Relaxed point defects in AlGeTe (P-3m1)

Each is one defect in a periodic cell, named by the atoms that it adds and removes. Nearby atoms may have rearranged, and its site needn't be the most stable one. Unless it was free, the lattice is the bulk crystal's, which may come from another functional.

Al in place of one Ge atom (Al41Ge39Te40, charge -1), relaxed in r2SCAN+rVV10:
120
Lattice="-10.0919 -3.4959 -11.9319 10.0919 -3.4959 -11.9319 -2.0184 -10.4878 11.9319" pbc="T T T"
Te -0.009 -9.299 -19.707
Te -2.053 -5.827 -19.623
Te 2.03 -5.822 -19.624
Te 0.022 -11.657 -16.11
Te -2.007 -8.173 -16.086
Te 2.031 -8.167 -16.088
Al -2.005 -12.805 -14.803
Al -4.028 -9.346 -14.81
Al 0.014 -9.343 -14.806
Al -6.054 -5.834 -14.809
Al -2.014 -5.841 -14.812
Al 2.034 -5.837 -14.814
Al 6.077 -5.835 -14.811
Ge -2.008 -12.816 -12.355
Ge -4.047 -9.326 -12.344
Ge 0.014 -9.315 -12.34
Ge 4.032 -9.331 -12.345
Ge -6.065 -5.831 -12.344
Ge -2.025 -5.827 -12.345
Ge 2.026 -5.815 -12.348
Ge 6.055 -5.842 -12.344
Al -2.021 -15.15 -11.521
Ge -4.006 -11.646 -11.515
Ge -0.013 -11.638 -11.511
Ge -6.049 -8.151 -11.514
Ge -2.018 -8.161 -11.514
Ge 6.048 -8.166 -11.508
Ge 2.025 -8.14 -11.511
Ge -4.041 -4.655 -11.515
Ge -0.001 -4.659 -11.513
Ge 4.045 -4.65 -11.514
Ge -8.057 -4.637 -11.517
Ge 8.052 -4.645 -11.517
Al -6.06 -8.137 -9.051
Al -2.031 -15.133 -8.996
Al -4.017 -11.65 -9.044
Al -0.033 -11.65 -9.04
Al 4.02 -11.642 -9.044
Al -2.032 -8.145 -9.046
Al 2.008 -8.138 -9.045
Al 6.044 -8.141 -9.043
Al -8.083 -4.611 -9.047
Al -4.051 -4.646 -9.047
Al -0.01 -4.644 -9.045
Al 4.029 -4.642 -9.047
Al 8.061 -4.616 -9.045
Te -6.056 -12.807 -7.774
Te 2.004 -12.81 -7.771
Te -8.083 -9.306 -7.775
Te -4.051 -9.309 -7.767
Te -0.008 -9.305 -7.769
Te 4.025 -9.31 -7.766
Te -6.069 -5.812 -7.77
Te -2.027 -5.812 -7.769
Te 2.009 -5.808 -7.764
Te 6.044 -5.814 -7.769
Te -4.045 -2.317 -7.768
Te -0.011 -2.315 -7.764
Te 4.027 -2.315 -7.767
Te -2.025 -12.779 -7.692
Te -6.049 -15.151 -4.153
Te -2.009 -15.16 -4.156
Te 2.036 -15.152 -4.154
Te -8.055 -11.654 -4.18
Te -4.026 -11.659 -4.155
Te 0.011 -11.66 -4.157
Te 4.04 -11.654 -4.183
Te -6.044 -8.171 -4.152
Te -2.005 -8.164 -4.157
Te 2.037 -8.167 -4.151
Te 6.059 -8.165 -4.178
Te -4.028 -4.673 -4.158
Te 0.014 -4.665 -4.15
Te 4.051 -4.669 -4.158
Al -10.057 -12.842 -2.874
Al -6.053 -12.819 -2.875
Al -2.008 -12.828 -2.883
Al 2.038 -12.818 -2.878
Al 6.041 -12.843 -2.876
Al -8.073 -9.339 -2.872
Al -4.024 -9.332 -2.876
Al 0.015 -9.331 -2.878
Al 4.061 -9.34 -2.871
Al -6.045 -5.841 -2.878
Al -2.006 -5.833 -2.878
Al 2.034 -5.835 -2.878
Al 0.011 -2.326 -2.874
Ge -10.087 -12.81 -0.428
Ge -6.046 -12.805 -0.409
Ge -2.019 -12.816 -0.417
Ge 2.009 -12.803 -0.411
Ge 6.047 -12.817 -0.429
Ge -8.088 -9.332 -0.401
Ge -4.032 -9.316 -0.411
Ge 0.005 -9.319 -0.412
Ge 4.056 -9.328 -0.4
Ge -2.016 -5.819 -0.412
Ge 2.021 -5.822 -0.413
Ge -0.002 -2.307 -0.404
Ge -8.073 -11.673 0.42
Ge -0.006 -11.651 0.424
Ge 4.039 -11.671 0.418
Ge -4.027 -11.648 0.424
Ge -6.063 -8.163 0.422
Ge 2.031 -8.155 0.42
Ge -2.01 -8.149 0.427
Ge 0.005 -4.645 0.418
Al -8.107 -11.654 2.89
Al 4.051 -11.653 2.889
Al -4.048 -11.636 2.889
Al -0.008 -11.639 2.889
Al -2.024 -8.138 2.894
Al 2.018 -8.145 2.885
Al -0.009 -4.634 2.884
Te -4.046 -9.304 4.168
Te -0.005 -9.308 4.167
Te -2.025 -5.808 4.168
Te -4.024 -11.673 7.749
Te 0.01 -11.671 7.753
Te -2.007 -8.168 7.795
